Relaxed structures: P-1 HfZrO4(001) [baddeleyite (001)] on P-43m Cu3NbS4(110)

3 cells of HfZrO4(001) on 2 of Cu3NbS4(110), with [010] along [001]; the film is strained by +4.9% and +0.4% in the plane and −2.4% along its normal. The learned potential PET-MAD placed the film on the substrate, for up to three pairs of terminations. DFT then relaxed up to 6 Å on each side of the interface, with the rest of the substrate held and the rest of the film rigid, and the same atoms of each slab alone.

The interface (30 Cu, 24 Hf, 10 Nb, 96 O, 40 S and 24 Zr atoms), relaxed in r2SCAN+rVV10:
224
Lattice="5.4478 0 0 0 15.4086 0 0 0 53.76" pbc="T T F"
S 4.175 4.192 6.77
S 4.175 11.896 6.77
Cu 2.966 5.982 7.209
Cu 2.966 13.686 7.209
Nb 2.737 3.847 8.592
Nb 2.737 11.551 8.592
S 1.358 2.036 8.66
Cu 0.012 3.937 8.694
S 1.358 9.74 8.66
Cu 0.012 11.641 8.694
S 1.399 5.806 8.766
S 1.399 13.51 8.766
S 4.035 3.815 10.512
S 4.035 11.519 10.512
S 4.059 0.001 10.629
Cu 2.665 1.929 10.562
Cu 2.767 5.737 10.618
S 4.059 7.705 10.629
Cu 2.665 9.633 10.562
Cu 2.767 13.441 10.618
Cu 0 0 12.512
Nb 2.724 0 12.512
S 1.389 1.887 12.512
S 1.389 5.817 12.512
Cu 0 7.704 12.512
Nb 2.724 7.704 12.512
S 1.389 9.592 12.512
S 1.389 13.521 12.512
S 4.059 0 14.399
Cu 2.724 1.926 14.438
Cu 2.724 5.778 14.438
S 4.059 7.704 14.399
Cu 2.724 9.63 14.438
Cu 2.724 13.482 14.438
S 4.059 3.852 14.476
S 4.059 11.556 14.476
S 1.389 1.965 16.364
Cu 0 3.852 16.364
Nb 2.724 3.852 16.364
S 1.389 5.74 16.364
S 1.389 9.669 16.364
Cu 0 11.556 16.364
Nb 2.724 11.556 16.364
S 1.389 13.444 16.364
S 4.059 0 18.329
Cu 2.724 1.926 18.29
S 4.059 3.852 18.251
Cu 2.724 5.778 18.29
S 4.059 7.704 18.329
Cu 2.724 9.63 18.29
S 4.059 11.556 18.251
Cu 2.724 13.482 18.29
Cu 0 0 20.216
Nb 2.724 0 20.216
S 1.389 1.887 20.216
S 1.389 5.817 20.216
Cu 0 7.704 20.216
Nb 2.724 7.704 20.216
S 1.389 9.592 20.216
S 1.389 13.521 20.216
Cu 2.803 1.937 21.985
S 4.11 0.014 22.068
S 4.013 7.73 22.138
Cu 2.766 13.505 22.09
S 4.044 3.869 22.169
Cu 2.678 9.725 22.221
S 4.077 11.631 22.23
Cu 2.708 5.774 22.287
S 1.334 1.761 23.756
Cu 0.026 3.623 23.948
Nb 2.72 3.519 24.049
Cu 0.106 11.879 23.97
S 1.514 13.74 23.988
S 1.425 9.986 24.168
Nb 2.796 11.815 24.164
S 1.469 5.462 24.364
S 4.157 3.03 25.821
S 4.25 12.243 25.936
Cu 2.879 14.098 25.923
Cu 2.656 4.865 26.213
O 1.329 3.29 27.102
O 0.976 8.229 27.058
O 1.291 13.352 27.12
O 3.711 0.004 27.316
O 3.739 5.561 27.601
Zr 2.522 1.841 27.853
O 3.478 10.015 27.886
Zr 2.382 7.178 27.97
Zr 2.53 11.947 28.017
Hf 5.282 14.386 28.138
Hf 5.248 4.24 28.166
O 1.009 0.615 28.449
Hf 5.256 9.248 28.356
O 1.013 5.807 28.579
O 0.872 10.935 28.558
O 4.161 2.584 28.999
O 4.191 12.787 29.116
O 4.136 7.665 29.246
O 1.6 2.855 29.553
O 1.481 8.124 29.597
O 1.606 13.153 29.594
O 4.669 15.107 30.091
O 4.705 4.79 30.17
Hf 0.366 1.415 30.414
O 4.787 9.915 30.377
Hf 0.312 6.561 30.486
Hf 0.335 11.712 30.485
Zr 3.07 3.672 30.819
Zr 3.088 13.947 30.813
Zr 3.094 8.833 30.854
O 1.936 0.252 31.068
O 1.95 5.392 31.082
O 2.012 10.582 31.055
O 4.235 2.092 31.735
O 4.221 7.207 31.821
O 4.221 12.387 31.784
O 1.354 2.528 32.053
O 1.354 7.665 32.063
O 1.342 12.808 32.078
O 3.632 4.356 32.802
O 3.632 9.493 32.802
O 3.632 14.629 32.802
Zr 2.544 0.977 33.005
Zr 2.544 6.113 33.005
Zr 2.544 11.249 33.005
Hf 5.282 3.209 33.412
Hf 5.282 8.345 33.412
Hf 5.282 13.481 33.412
O 0.888 4.972 33.614
O 0.888 10.108 33.614
O 0.888 15.244 33.614
O 4.111 1.657 34.38
O 4.111 6.793 34.38
O 4.111 11.929 34.38
O 1.47 2.11 34.58
O 1.47 7.246 34.58
O 1.47 12.382 34.58
O 4.691 3.934 35.34
O 4.691 9.07 35.34
O 4.691 14.207 35.34
Hf 0.3 0.559 35.547
Hf 0.3 5.695 35.547
Hf 0.3 10.832 35.547
Zr 3.037 2.789 35.955
Zr 3.037 7.925 35.955
Zr 3.037 13.061 35.955
O 1.949 4.547 36.155
O 1.949 9.683 36.155
O 1.949 14.819 36.155
O 4.214 1.227 36.926
O 4.214 6.364 36.926
O 4.214 11.5 36.926
O 1.36 1.673 37.13
O 1.36 6.809 37.13
O 1.36 11.945 37.13
O 3.62 3.491 37.9
O 3.62 8.627 37.9
O 3.62 13.763 37.9
Zr 2.532 0.111 38.103
Zr 2.532 5.248 38.103
Zr 2.532 10.384 38.103
Hf 5.27 2.343 38.51
Hf 5.27 7.479 38.51
Hf 5.27 12.616 38.51
O 0.876 4.106 38.712
O 0.876 9.243 38.712
O 0.876 14.379 38.712
O 4.099 0.791 39.477
O 4.099 5.927 39.477
O 4.099 11.064 39.477
O 1.459 1.244 39.678
O 1.459 6.38 39.678
O 1.459 11.517 39.678
O 4.679 3.069 40.438
O 4.679 8.205 40.438
O 4.679 13.341 40.438
Hf 0.288 4.83 40.645
Hf 0.288 9.966 40.645
Hf 0.288 15.102 40.645
Zr 3.025 1.923 41.052
Zr 3.025 7.059 41.052
Zr 3.025 12.195 41.052
O 1.937 3.681 41.253
O 1.937 8.818 41.253
O 1.937 13.954 41.253
O 4.223 0.375 41.989
O 4.223 5.511 41.989
O 4.223 10.647 41.989
O 1.347 0.794 42.305
O 1.347 5.93 42.305
O 1.347 11.066 42.305
O 3.633 2.643 42.956
O 3.633 7.779 42.956
O 3.633 12.915 42.956
Zr 2.482 4.351 43.247
Zr 2.482 9.487 43.247
Zr 2.482 14.623 43.247
Hf 5.212 1.469 43.596
Hf 5.212 6.605 43.596
Hf 5.212 11.741 43.596
O 0.898 3.199 43.885
O 0.898 8.336 43.885
O 0.898 13.472 43.885
O 4.003 0.001 44.485
O 4.003 5.137 44.485
O 4.003 10.274 44.485
O 1.429 0.308 45.028
O 1.429 5.444 45.028
O 1.429 10.58 45.028
O 4.511 2.317 45.464
O 4.511 7.453 45.464
O 4.511 12.589 45.464
Hf 0.307 3.854 45.883
Hf 0.307 8.99 45.883
Hf 0.307 14.127 45.883
Zr 3.111 1.085 46.132
Zr 3.111 6.221 46.132
Zr 3.111 11.358 46.132
O 1.779 2.724 46.611
O 1.779 7.86 46.611
O 1.779 12.996 46.611
O 4.424 4.992 47.014
O 4.424 10.129 47.014
O 4.424 15.265 47.014

The strained slab of P-1 HfZrO4(001) [baddeleyite (001)] alone (24 Hf, 96 O and 24 Zr atoms), relaxed in r2SCAN+rVV10:
144
Lattice="5.4478 0 0 0 15.4086 0 0 0 33.6" pbc="T T F"
O 1.131 3.034 6.82
O 1.132 8.17 6.82
O 1.131 13.307 6.82
O 3.781 0.152 7.249
O 3.781 5.287 7.25
O 3.781 10.424 7.249
Zr 2.444 1.813 7.695
Zr 2.445 6.949 7.695
Zr 2.444 12.086 7.695
Hf 5.258 4.167 7.962
Hf 5.258 9.304 7.962
Hf 5.258 14.44 7.962
O 1.051 0.573 8.363
O 1.051 5.709 8.363
O 1.052 10.845 8.363
O 4.127 2.581 8.812
O 4.129 7.717 8.812
O 4.128 12.854 8.811
O 1.56 2.883 9.346
O 1.561 8.018 9.347
O 1.56 13.155 9.347
O 4.691 4.81 9.964
O 4.691 9.946 9.963
O 4.69 15.082 9.963
Hf 0.362 1.407 10.24
Hf 0.362 6.543 10.24
Hf 0.363 11.679 10.24
Zr 3.087 3.663 10.587
Zr 3.088 8.8 10.587
Zr 3.087 13.936 10.587
O 1.951 0.242 10.868
O 1.952 5.378 10.868
O 1.952 10.514 10.868
O 4.23 2.083 11.527
O 4.229 7.219 11.527
O 4.23 12.355 11.527
O 1.354 2.511 11.839
O 1.353 7.647 11.839
O 1.354 12.784 11.839
O 3.638 4.337 12.575
O 3.638 9.473 12.575
O 3.638 14.61 12.575
Zr 2.55 0.958 12.779
Zr 2.55 6.094 12.779
Zr 2.55 11.23 12.779
Hf 5.288 3.189 13.185
Hf 5.288 8.325 13.185
Hf 5.288 13.462 13.185
O 0.894 4.953 13.387
O 0.894 10.089 13.387
O 0.894 15.225 13.387
O 4.117 1.637 14.153
O 4.117 6.774 14.153
O 4.117 11.91 14.153
O 1.476 2.091 14.353
O 1.476 7.227 14.353
O 1.476 12.363 14.353
O 4.697 3.915 15.113
O 4.697 9.051 15.113
O 4.697 14.187 15.113
Hf 0.306 0.54 15.32
Hf 0.306 5.676 15.32
Hf 0.306 10.812 15.32
Zr 3.043 2.769 15.728
Zr 3.043 7.905 15.728
Zr 3.043 13.041 15.728
O 1.955 4.527 15.928
O 1.955 9.664 15.928
O 1.955 14.8 15.928
O 4.22 1.208 16.699
O 4.22 6.344 16.699
O 4.22 11.48 16.699
O 1.366 1.653 16.903
O 1.366 6.789 16.903
O 1.366 11.925 16.903
O 3.627 3.472 17.673
O 3.627 8.608 17.673
O 3.627 13.744 17.673
Zr 2.538 0.092 17.877
Zr 2.538 5.228 17.877
Zr 2.538 10.364 17.877
Hf 5.276 2.324 18.283
Hf 5.276 7.46 18.283
Hf 5.276 12.596 18.283
O 0.882 4.087 18.485
O 0.882 9.223 18.485
O 0.882 14.36 18.485
O 4.105 0.772 19.251
O 4.105 5.908 19.251
O 4.105 11.044 19.251
O 1.465 1.225 19.451
O 1.465 6.361 19.451
O 1.465 11.497 19.451
O 4.685 3.049 20.211
O 4.685 8.185 20.211
O 4.685 13.322 20.211
Hf 0.295 4.811 20.418
Hf 0.295 9.947 20.418
Hf 0.295 15.083 20.418
Zr 3.031 1.904 20.826
Zr 3.031 7.04 20.826
Zr 3.031 12.176 20.826
O 1.943 3.662 21.026
O 1.943 8.798 21.026
O 1.943 13.934 21.026
O 4.23 0.355 21.762
O 4.23 5.491 21.762
O 4.23 10.628 21.762
O 1.353 0.775 22.078
O 1.353 5.911 22.078
O 1.353 11.047 22.078
O 3.639 2.623 22.729
O 3.639 7.759 22.729
O 3.639 12.896 22.729
Zr 2.488 4.331 23.02
Zr 2.488 9.468 23.02
Zr 2.488 14.604 23.02
Hf 5.218 1.45 23.369
Hf 5.218 6.586 23.369
Hf 5.218 11.722 23.369
O 0.904 3.18 23.658
O 0.904 8.316 23.658
O 0.904 13.452 23.658
O 4.009 5.118 24.258
O 4.009 10.254 24.258
O 4.009 15.39 24.258
O 1.435 0.288 24.801
O 1.435 5.424 24.801
O 1.435 10.561 24.801
O 4.517 2.298 25.237
O 4.517 7.434 25.237
O 4.517 12.57 25.237
Hf 0.313 3.835 25.656
Hf 0.313 8.971 25.656
Hf 0.313 14.107 25.656
Zr 3.117 1.066 25.905
Zr 3.117 6.202 25.905
Zr 3.117 11.338 25.905
O 1.785 2.704 26.384
O 1.785 7.84 26.384
O 1.785 12.977 26.384
O 4.43 4.973 26.787
O 4.43 10.109 26.787
O 4.43 15.245 26.787

The interface (30 Cu, 24 Hf, 10 Nb, 96 O, 40 S and 24 Zr atoms), relaxed in r2SCAN+rVV10:
224
Lattice="5.4478 0 0 0 15.4086 0 0 0 53.76" pbc="T T F"
S 4.175 4.192 6.727
S 4.175 11.896 6.727
Cu 2.966 5.982 7.167
Cu 2.966 13.686 7.167
Nb 2.737 3.847 8.549
Nb 2.737 11.551 8.549
S 1.358 2.036 8.617
S 1.358 9.74 8.617
Cu 0.012 3.937 8.652
S 1.399 5.806 8.724
Cu 0.012 11.641 8.652
S 1.399 13.51 8.724
Cu 2.665 1.929 10.52
S 4.035 3.815 10.469
Cu 2.665 9.633 10.52
S 4.035 11.519 10.469
S 4.059 0.001 10.587
Cu 2.767 5.737 10.576
S 4.059 7.705 10.587
Cu 2.767 13.441 10.576
Cu 0 0 12.469
Nb 2.724 0 12.469
S 1.389 1.887 12.469
S 1.389 5.817 12.469
Cu 0 7.704 12.469
Nb 2.724 7.704 12.469
S 1.389 9.592 12.469
S 1.389 13.521 12.469
S 4.059 0 14.356
Cu 2.724 1.926 14.395
S 4.059 3.852 14.434
Cu 2.724 5.778 14.395
S 4.059 7.704 14.356
Cu 2.724 9.63 14.395
S 4.059 11.556 14.434
Cu 2.724 13.482 14.395
S 1.389 1.965 16.321
Cu 0 3.852 16.321
Nb 2.724 3.852 16.321
S 1.389 5.74 16.321
S 1.389 9.669 16.321
Cu 0 11.556 16.321
Nb 2.724 11.556 16.321
S 1.389 13.444 16.321
Cu 2.724 1.926 18.247
S 4.059 3.852 18.209
Cu 2.724 5.778 18.247
Cu 2.724 9.63 18.247
S 4.059 11.556 18.209
Cu 2.724 13.482 18.247
S 4.059 0 18.286
S 4.059 7.704 18.286
Cu 0 0 20.173
Nb 2.724 0 20.173
S 1.389 1.887 20.173
S 1.389 5.817 20.173
Cu 0 7.704 20.173
Nb 2.724 7.704 20.173
S 1.389 9.592 20.173
S 1.389 13.521 20.173
Cu 2.766 5.728 22.025
Cu 2.671 1.873 22.088
S 4 3.785 22.051
S 4.063 7.697 22.057
Cu 2.772 13.439 22.108
S 4.067 15.4 22.056
Cu 2.724 9.681 22.16
S 4.061 11.562 22.258
S 1.312 5.702 23.809
S 1.312 1.961 23.936
Nb 2.664 3.8 23.949
Cu 5.402 3.815 23.854
Cu 0.174 11.588 23.896
S 1.516 9.715 24.091
S 1.531 13.47 24.053
Nb 2.863 11.555 24.284
Cu 2.586 5.813 25.613
S 4.077 4.143 25.779
S 4.523 11.425 25.96
Cu 0.55 13.326 26.031
O 1.923 11.991 27.033
O 2.238 1.574 27.069
O 2.083 6.76 27.123
O 5.027 14.242 27.456
O 5.042 8.848 27.665
Hf 0.915 0.44 27.982
Hf 0.724 10.606 27.958
Hf 0.832 5.416 28.146
Zr 3.484 12.97 28.114
O 5.364 3.595 28.202
Zr 3.492 2.674 28.274
Zr 3.468 7.855 28.29
O 2.285 9.475 28.549
O 2.476 4.383 28.611
O 2.282 14.546 28.569
O 4.638 1.072 29.138
O 4.587 11.383 29.1
O 4.62 6.229 29.155
O 1.781 1.478 29.579
O 1.719 6.585 29.628
O 1.691 11.732 29.555
O 4.101 13.628 30.148
O 4.011 8.481 30.283
O 3.903 3.234 30.422
Zr 3.003 5.074 30.545
Zr 2.942 10.279 30.471
Zr 3.002 15.376 30.489
Hf 0.217 2.27 30.817
Hf 0.239 12.524 30.84
Hf 0.226 7.392 30.865
O 1.274 4.008 31.072
O 1.312 9.116 31.087
O 1.365 14.221 31.102
O 4.587 0.646 31.795
O 4.583 5.804 31.812
O 4.555 10.949 31.781
O 1.946 1.096 32.072
O 1.951 6.241 32.095
O 1.932 11.38 32.07
O 5.131 2.949 32.806
O 5.131 8.085 32.806
O 5.131 13.221 32.806
Hf 0.741 4.71 33.013
Hf 0.741 9.846 33.013
Hf 0.741 14.982 33.013
Zr 3.478 1.803 33.42
Zr 3.478 6.939 33.42
Zr 3.478 12.076 33.42
O 2.389 3.562 33.621
O 2.389 8.698 33.621
O 2.389 13.834 33.621
O 4.655 0.242 34.392
O 4.655 5.378 34.392
O 4.655 10.515 34.392
O 1.8 0.687 34.596
O 1.8 5.824 34.596
O 1.8 10.96 34.596
O 4.061 2.506 35.366
O 4.061 7.642 35.366
O 4.061 12.778 35.366
Zr 2.973 4.262 35.569
Zr 2.973 9.399 35.569
Zr 2.973 14.535 35.569
Hf 0.263 1.358 35.975
Hf 0.263 6.494 35.975
Hf 0.263 11.63 35.975
O 1.317 3.121 36.177
O 1.317 8.258 36.177
O 1.317 13.394 36.177
O 4.54 4.942 36.943
O 4.54 10.078 36.943
O 4.54 15.215 36.943
O 1.9 0.259 37.143
O 1.9 5.395 37.143
O 1.9 10.531 37.143
O 5.12 2.083 37.903
O 5.12 7.22 37.903
O 5.12 12.356 37.903
Hf 0.729 3.845 38.111
Hf 0.729 8.981 38.111
Hf 0.729 14.117 38.111
Zr 3.466 0.938 38.518
Zr 3.466 6.074 38.518
Zr 3.466 11.21 38.518
O 2.378 2.696 38.719
O 2.378 7.832 38.719
O 2.378 12.969 38.719
O 4.643 4.513 39.49
O 4.643 9.649 39.49
O 4.643 14.785 39.49
O 1.789 4.958 39.693
O 1.789 10.094 39.693
O 1.789 15.23 39.693
O 4.05 1.64 40.464
O 4.05 6.777 40.464
O 4.05 11.913 40.464
Zr 2.962 3.397 40.667
Zr 2.962 8.533 40.667
Zr 2.962 13.669 40.667
Hf 0.251 0.493 41.073
Hf 0.251 5.629 41.073
Hf 0.251 10.765 41.073
O 1.305 2.256 41.275
O 1.305 7.392 41.275
O 1.305 12.528 41.275
O 4.498 4.101 41.995
O 4.498 9.237 41.995
O 4.498 14.373 41.995
O 1.861 4.522 42.324
O 1.861 9.658 42.324
O 1.861 14.794 42.324
O 5.061 1.251 42.958
O 5.061 6.387 42.958
O 5.061 11.524 42.958
Hf 0.729 2.964 43.261
Hf 0.729 8.1 43.261
Hf 0.729 13.236 43.261
Zr 3.476 0.106 43.589
Zr 3.476 5.242 43.589
Zr 3.476 10.378 43.589
O 2.289 1.791 43.904
O 2.289 6.928 43.904
O 2.289 12.064 43.904
O 4.648 3.741 44.483
O 4.648 8.877 44.483
O 4.648 14.014 44.483
O 1.695 3.973 45.073
O 1.695 9.11 45.073
O 1.695 14.246 45.073
O 4.145 0.908 45.481
O 4.145 6.044 45.481
O 4.145 11.181 45.481
Zr 2.85 2.405 45.951
Zr 2.85 7.541 45.951
Zr 2.85 12.678 45.951
Hf 0.063 4.776 46.137
Hf 0.063 9.913 46.137
Hf 0.063 15.049 46.137
O 1.399 1.22 46.659
O 1.399 6.356 46.659
O 1.399 11.492 46.659
O 4.216 3.553 47.039
O 4.216 8.69 47.039
O 4.216 13.826 47.039

The strained slab of P-1 HfZrO4(001) [baddeleyite (001)] alone (24 Hf, 96 O and 24 Zr atoms), relaxed in r2SCAN+rVV10:
144
Lattice="5.4478 0 0 0 15.4086 0 0 0 33.6" pbc="T T F"
O 2.213 1.614 6.806
O 2.213 6.751 6.805
O 2.213 11.887 6.805
O 5.04 3.926 7.229
O 5.04 9.062 7.229
O 5.04 14.198 7.229
Hf 0.928 0.405 7.716
Hf 0.928 5.542 7.716
Hf 0.928 10.678 7.716
Zr 3.572 2.757 7.909
Zr 3.572 7.893 7.91
Zr 3.572 13.029 7.91
O 2.297 4.278 8.359
O 2.297 9.414 8.359
O 2.297 14.55 8.359
O 4.722 1.185 8.791
O 4.723 6.322 8.791
O 4.723 11.458 8.791
O 1.777 1.441 9.354
O 1.778 6.577 9.354
O 1.778 11.714 9.354
O 4.121 3.369 9.958
O 4.121 8.506 9.958
O 4.121 13.642 9.958
Zr 2.965 5.075 10.253
Zr 2.965 10.211 10.253
Zr 2.965 15.347 10.253
Hf 0.254 2.217 10.588
Hf 0.255 7.353 10.588
Hf 0.254 12.489 10.588
O 1.365 3.927 10.875
O 1.366 9.063 10.875
O 1.365 14.2 10.875
O 4.575 0.648 11.524
O 4.575 5.784 11.524
O 4.575 10.92 11.524
O 1.94 1.074 11.842
O 1.94 6.21 11.842
O 1.94 11.347 11.842
O 5.13 2.92 12.564
O 5.13 8.056 12.564
O 5.13 13.192 12.564
Hf 0.739 4.681 12.771
Hf 0.739 9.817 12.771
Hf 0.739 14.953 12.771
Zr 3.476 1.774 13.178
Zr 3.476 6.91 13.178
Zr 3.476 12.046 13.178
O 2.388 3.532 13.379
O 2.388 8.668 13.379
O 2.388 13.805 13.379
O 4.653 0.213 14.15
O 4.653 5.349 14.15
O 4.653 10.485 14.15
O 1.799 0.658 14.354
O 1.799 5.794 14.354
O 1.799 10.93 14.354
O 4.06 2.477 15.124
O 4.06 7.613 15.124
O 4.06 12.749 15.124
Zr 2.971 4.233 15.327
Zr 2.971 9.369 15.327
Zr 2.971 14.505 15.327
Hf 0.261 1.329 15.734
Hf 0.261 6.465 15.734
Hf 0.261 11.601 15.734
O 1.315 3.092 15.936
O 1.315 8.228 15.936
O 1.315 13.364 15.936
O 4.538 4.913 16.701
O 4.538 10.049 16.701
O 4.538 15.185 16.701
O 1.898 0.23 16.902
O 1.898 5.366 16.902
O 1.898 10.502 16.902
O 5.118 2.054 17.662
O 5.118 7.19 17.662
O 5.118 12.326 17.662
Hf 0.728 3.815 17.869
Hf 0.728 8.951 17.869
Hf 0.728 14.088 17.869
Zr 3.464 0.908 18.276
Zr 3.464 6.045 18.276
Zr 3.464 11.181 18.276
O 2.376 2.667 18.477
O 2.376 7.803 18.477
O 2.376 12.939 18.477
O 4.642 4.484 19.248
O 4.642 9.62 19.248
O 4.642 14.756 19.248
O 1.787 4.929 19.452
O 1.787 10.065 19.452
O 1.787 15.201 19.452
O 4.048 1.611 20.222
O 4.048 6.747 20.222
O 4.048 11.883 20.222
Zr 2.96 3.368 20.425
Zr 2.96 8.504 20.425
Zr 2.96 13.64 20.425
Hf 0.249 0.463 20.831
Hf 0.249 5.599 20.831
Hf 0.249 10.736 20.831
O 1.304 2.227 21.034
O 1.304 7.363 21.034
O 1.304 12.499 21.034
O 4.496 4.071 21.753
O 4.496 9.207 21.753
O 4.496 14.344 21.753
O 1.86 4.492 22.083
O 1.86 9.629 22.083
O 1.86 14.765 22.083
O 5.059 1.222 22.717
O 5.059 6.358 22.717
O 5.059 11.494 22.717
Hf 0.727 2.934 23.02
Hf 0.727 8.07 23.02
Hf 0.727 13.207 23.02
Zr 3.474 0.076 23.348
Zr 3.474 5.213 23.348
Zr 3.474 10.349 23.348
O 2.287 1.762 23.663
O 2.287 6.898 23.663
O 2.287 12.034 23.663
O 4.646 3.712 24.241
O 4.646 8.848 24.241
O 4.646 13.984 24.241
O 1.693 3.944 24.832
O 1.693 9.08 24.832
O 1.693 14.216 24.832
O 4.143 0.879 25.239
O 4.143 6.015 25.239
O 4.143 11.151 25.239
Zr 2.848 2.376 25.709
Zr 2.848 7.512 25.709
Zr 2.848 12.648 25.709
Hf 0.061 4.747 25.896
Hf 0.061 9.883 25.896
Hf 0.061 15.02 25.896
O 1.397 1.191 26.418
O 1.397 6.327 26.418
O 1.397 11.463 26.418
O 4.215 3.524 26.797
O 4.215 8.66 26.797
O 4.215 13.796 26.797
